Relaxed structures: R3m MoS2(0001) on P63mc BeO(0001)B

3 cells of MoS2(0001) on 4 of BeO(0001)B, with [1-100] along [11-20]; the film is strained by −2.3% and −2.3% in the plane and +1.3% along its normal. The learned potential PET-MAD placed the film on the substrate, for up to three pairs of terminations. DFT then relaxed up to 6 Å on each side of the interface, with the rest of the substrate held and the rest of the film rigid, and the same atoms of each slab alone.

The interface (36 Be, 12 Mo, 36 O and 24 S atoms), relaxed in r2SCAN+rVV10:
108
Lattice="5.3774 0 0 2.6887 4.657 0 0 0 56" pbc="T T F"
Be 2.721 1.573 6.802
Be 5.344 1.572 6.803
Be 4.033 3.843 6.804
O 1.345 0.776 6.96
O 4.032 0.836 7
O 2.739 3.077 7
O 5.326 3.075 7
Be 4.034 0.738 8.599
Be 2.657 3.123 8.6
Be 5.41 3.122 8.599
Be 1.345 0.775 8.716
O 2.683 1.548 9.171
O 5.383 1.547 9.171
O 4.033 3.886 9.171
O 6.722 3.88 9.188
Be 2.689 1.552 10.817
Be 5.377 1.552 10.817
Be 4.033 3.881 10.817
Be 6.722 3.881 10.817
O 1.344 0.776 11.35
O 4.033 0.776 11.35
O 2.689 3.105 11.35
O 5.377 3.105 11.35
Be 1.344 0.776 13
Be 4.033 0.776 13
Be 2.689 3.105 13
Be 5.377 3.105 13
O 2.689 1.552 13.533
O 5.377 1.552 13.533
O 4.033 3.881 13.533
O 6.722 3.881 13.533
Be 2.689 1.552 15.183
Be 5.377 1.552 15.183
Be 4.033 3.881 15.183
Be 6.722 3.881 15.183
O 1.344 0.776 15.716
O 4.033 0.776 15.716
O 2.689 3.105 15.716
O 5.377 3.105 15.716
Be 1.344 0.776 17.366
Be 4.033 0.776 17.366
Be 2.689 3.105 17.366
Be 5.377 3.105 17.366
O 2.689 1.552 17.899
O 5.377 1.552 17.899
O 4.033 3.881 17.899
O 6.722 3.881 17.899
Be 2.689 1.552 19.549
Be 5.377 1.552 19.549
Be 4.033 3.881 19.549
Be 6.722 3.881 19.549
O 1.344 0.776 20.082
O 4.033 0.776 20.082
O 2.689 3.105 20.082
O 5.377 3.105 20.082
Be 1.352 0.781 21.736
Be 4.025 0.781 21.736
Be 2.689 3.096 21.736
Be 5.377 3.105 21.708
O 5.377 1.55 22.236
O 4.031 3.882 22.237
O 6.724 3.882 22.236
O 2.688 1.553 22.348
Be 5.377 1.645 23.856
Be 4.113 3.835 23.857
Be 6.642 3.835 23.856
Be 2.689 1.553 24.104
O 5.378 3.105 24.343
O 1.266 0.731 24.503
O 4.112 0.732 24.503
O 2.689 3.196 24.504
Be 5.377 0.001 25.165
S 5.374 0.005 27.425
S 2.684 1.558 27.405
S 5.373 3.11 27.401
Mo 1.805 0.004 28.986
Mo 4.47 1.572 28.986
Mo 7.157 3.096 28.986
S 5.373 0.005 30.553
S 2.684 1.558 30.57
S 5.373 3.11 30.572
S 1.788 0.006 33.679
S 4.476 1.558 33.679
S 7.165 3.111 33.679
Mo 3.58 0.006 35.255
Mo 6.269 1.558 35.255
Mo 3.58 3.111 35.255
S 1.788 0.006 36.831
S 4.476 1.558 36.831
S 7.165 3.111 36.831
S 5.373 0.006 39.965
S 2.684 1.558 39.965
S 5.373 3.111 39.965
Mo 1.788 0.006 41.541
Mo 4.476 1.558 41.541
Mo 7.165 3.111 41.541
S 5.373 0.006 43.116
S 2.684 1.558 43.116
S 5.373 3.111 43.116
S 3.568 0.009 46.15
S 6.257 1.562 46.15
S 3.568 3.114 46.15
Mo 5.361 0.006 47.724
Mo 2.672 1.559 47.724
Mo 5.361 3.111 47.724
S 3.569 0.007 49.301
S 6.258 1.56 49.301
S 3.569 3.112 49.301

The strained slab of R3m MoS2(0001) alone (12 Mo and 24 S atoms), relaxed in r2SCAN+rVV10:
36
Lattice="5.3774 0 0 2.6887 4.657 0 0 0 35.84" pbc="T T F"
S 5.372 0.011 7.016
S 2.683 1.563 7.015
S 5.372 3.116 7.016
Mo 1.787 0.01 8.592
Mo 4.475 1.563 8.592
Mo 7.163 3.115 8.592
S 5.37 0.013 10.165
S 2.682 1.566 10.165
S 5.371 3.118 10.166
S 1.798 0.01 13.204
S 4.487 1.562 13.204
S 1.798 3.115 13.204
Mo 3.591 0.01 14.78
Mo 0.902 1.562 14.78
Mo 3.591 3.115 14.78
S 1.798 0.01 16.355
S 4.487 1.562 16.355
S 1.798 3.115 16.355
S 0.006 0.01 19.489
S 2.695 1.562 19.489
S 5.383 3.115 19.489
Mo 1.798 0.01 21.065
Mo 4.487 1.562 21.065
Mo 1.798 3.115 21.065
S 0.006 0.01 22.64
S 2.695 1.562 22.64
S 5.383 3.115 22.64
S 3.579 0.014 25.674
S 6.267 1.566 25.674
S 3.579 3.118 25.674
Mo 5.372 0.011 27.248
Mo 2.683 1.563 27.248
Mo 5.372 3.115 27.248
S 3.58 0.012 28.825
S 6.269 1.564 28.825
S 3.58 3.116 28.825

The interface (36 Be, 12 Mo, 36 O and 24 S atoms), relaxed in r2SCAN+rVV10:
108
Lattice="5.3774 0 0 2.6887 4.657 0 0 0 57.6" pbc="T T F"
O 2.693 4.628 6.99
Be 2.678 3.329 7.939
Be 1.168 0.667 7.965
Be 4.239 0.66 7.954
O 2.69 1.535 8.266
Be 5.376 3.11 8.58
O 5.388 1.595 8.725
O 4.056 3.853 8.726
O 6.68 3.858 8.722
Be 2.692 1.552 10.146
Be 5.375 1.518 10.334
Be 4.024 3.886 10.329
Be 6.747 3.886 10.335
O 1.372 0.784 10.807
O 4.007 0.78 10.809
O 2.701 3.077 10.807
O 5.384 3.094 10.84
Be 1.344 0.776 12.462
Be 4.033 0.776 12.462
Be 2.689 3.105 12.462
Be 5.377 3.105 12.462
O 2.689 1.552 12.995
O 5.377 1.552 12.995
O 4.033 3.881 12.995
O 6.722 3.881 12.995
Be 2.689 1.552 14.646
Be 5.377 1.552 14.646
Be 4.033 3.881 14.646
Be 6.722 3.881 14.646
O 1.344 0.776 15.179
O 4.033 0.776 15.179
O 2.689 3.105 15.179
O 5.377 3.105 15.179
Be 1.344 0.776 16.829
Be 4.033 0.776 16.829
Be 2.689 3.105 16.829
Be 5.377 3.105 16.829
O 2.689 1.552 17.362
O 5.377 1.552 17.362
O 4.033 3.881 17.362
O 6.722 3.881 17.362
Be 2.689 1.552 19.012
Be 5.377 1.552 19.012
Be 4.033 3.881 19.012
Be 6.722 3.881 19.012
O 1.344 0.776 19.545
O 4.033 0.776 19.545
O 2.689 3.105 19.545
O 5.377 3.105 19.545
Be 1.344 0.776 21.195
Be 4.033 0.776 21.195
Be 2.689 3.105 21.195
Be 5.377 3.105 21.195
O 2.689 1.552 21.728
O 5.377 1.552 21.728
O 4.033 3.881 21.728
O 6.722 3.881 21.728
Be 2.662 1.537 23.366
Be 5.404 1.537 23.366
Be 4.033 3.911 23.366
Be 6.722 3.881 23.366
O 1.345 0.776 23.867
O 4.034 0.758 23.921
O 2.674 3.113 23.921
O 5.393 3.113 23.921
Be 4.034 1.038 25.511
Be 2.916 2.973 25.511
Be 5.151 2.973 25.511
Be 1.345 0.776 25.62
O 2.69 1.552 26.009
O 5.378 1.553 26.009
O 4.034 3.88 26.009
S 6.731 3.876 28.832
S 1.353 0.772 28.864
S 4.042 2.324 28.865
Mo 3.147 0.771 30.431
Mo 5.835 2.324 30.431
Mo 3.146 3.876 30.431
S 1.354 0.772 32.01
S 4.042 2.324 32.01
S 6.731 3.876 32.007
S 4.94 0.772 35.127
S 2.251 2.324 35.127
S 4.94 3.876 35.127
Mo 1.355 0.772 36.703
Mo 4.044 2.324 36.703
Mo 6.732 3.876 36.703
S 4.94 0.772 38.278
S 2.251 2.324 38.278
S 4.94 3.876 38.278
S 3.147 0.772 41.412
S 5.836 2.324 41.412
S 3.147 3.876 41.412
Mo 4.94 0.772 42.988
Mo 2.251 2.324 42.988
Mo 4.94 3.876 42.988
S 3.147 0.772 44.563
S 5.836 2.324 44.563
S 3.147 3.876 44.563
S 1.343 0.775 47.597
S 4.032 2.328 47.597
S 6.72 3.88 47.597
Mo 3.136 0.772 49.171
Mo 5.825 2.325 49.171
Mo 3.136 3.877 49.171
S 1.344 0.773 50.748
S 4.033 2.326 50.748
S 6.721 3.878 50.748
